Relaxed structures: CdSe/Cd0.125Mg0.875Se0.8125Te0.1875 on Zn0.125Cd0.875Se(001)

Each layer is strained to the substrate's lattice, and an alloy is one quasirandom cell.

A superlattice of the two layers (Cd28Mg20Se43Te5), relaxed in r2SCAN:
96
Lattice="8.5659 0 0 0 8.5659 0 0 0 36.6935" pbc="T T T"
Cd 0.006 0 0.699
Cd 8.545 4.286 0.742
Cd 4.272 0.071 0.791
Cd 4.299 4.215 0.843
Se 2.11 0.014 2.312
Se 6.449 0.019 2.296
Se 2.109 4.274 2.323
Se 6.453 4.267 2.353
Cd 2.117 2.141 3.884
Cd 6.444 2.126 3.895
Cd 2.134 6.429 3.856
Cd 6.426 6.443 3.854
Se 4.278 2.14 5.413
Se 4.281 6.429 5.404
Se 8.562 6.428 5.416
Se 0 2.14 5.457
Cd 4.282 4.287 6.961
Cd 8.563 4.296 6.98
Cd 4.281 8.564 6.965
Cd 8.564 8.554 6.983
Se 2.144 4.286 8.522
Se 6.418 4.286 8.524
Se 2.144 8.564 8.52
Se 6.418 8.564 8.522
Cd 2.138 2.139 10.067
Cd 6.426 2.14 10.071
Cd 2.138 6.428 10.072
Cd 6.425 6.427 10.076
Se 0.001 2.133 11.626
Se 4.28 2.13 11.615
Se 0.001 6.434 11.629
Se 4.28 6.437 11.617
Cd 4.272 4.284 13.141
Cd 4.284 0 13.183
Cd 8.565 0.001 13.197
Cd 0.012 4.282 13.166
Se 2.148 0 14.745
Se 2.155 4.284 14.716
Se 6.413 4.287 14.679
Se 6.418 8.563 14.748
Cd 2.172 2.15 16.282
Cd 6.395 2.173 16.253
Cd 2.161 6.417 16.285
Cd 6.408 6.393 16.268
Se 8.554 2.22 17.773
Se 8.56 6.345 17.805
Se 4.298 2.173 17.874
Se 4.293 6.398 17.868
Mg 4.392 0 19.237
Cd 8.515 0.017 19.233
Mg 0.019 4.263 19.31
Mg 4.264 4.289 19.351
Se 6.445 4.316 20.724
Se 2.118 4.254 20.813
Se 6.396 8.542 20.822
Te 2.184 0.025 20.874
Mg 6.532 6.392 22.223
Cd 6.423 2.186 22.315
Mg 2.019 6.295 22.358
Mg 2.129 2.269 22.454
Te 4.321 6.38 23.846
Se 0.002 2.185 23.899
Se 4.267 2.19 23.89
Se 8.515 6.378 23.861
Mg 8.456 8.56 25.26
Mg 4.392 0.102 25.357
Mg 8.546 4.287 25.392
Mg 4.29 4.187 25.486
Te 2.115 0.007 26.883
Se 6.449 0.014 26.884
Se 2.119 4.268 26.869
Se 6.439 4.267 26.868
Mg 6.429 2.162 28.325
Mg 6.414 6.401 28.3
Mg 2.152 6.304 28.426
Mg 2.143 2.254 28.452
Se 4.327 2.191 29.832
Se 8.526 2.24 29.786
Se 8.527 6.321 29.774
Se 4.322 6.376 29.818
Cd 8.514 0.001 31.196
Mg 4.391 8.561 31.185
Mg 4.303 4.29 31.346
Mg 8.544 4.273 31.33
Te 2.19 0.02 32.83
Se 2.126 4.257 32.771
Se 6.436 4.317 32.784
Se 6.389 8.537 32.782
Mg 6.533 6.427 34.232
Cd 6.409 2.145 34.326
Mg 2.014 6.291 34.317
Mg 2.138 2.272 34.411
Se 0.023 2.161 35.849
Te 4.297 6.403 35.83
Se 8.535 6.408 35.826
Se 4.245 2.166 35.868
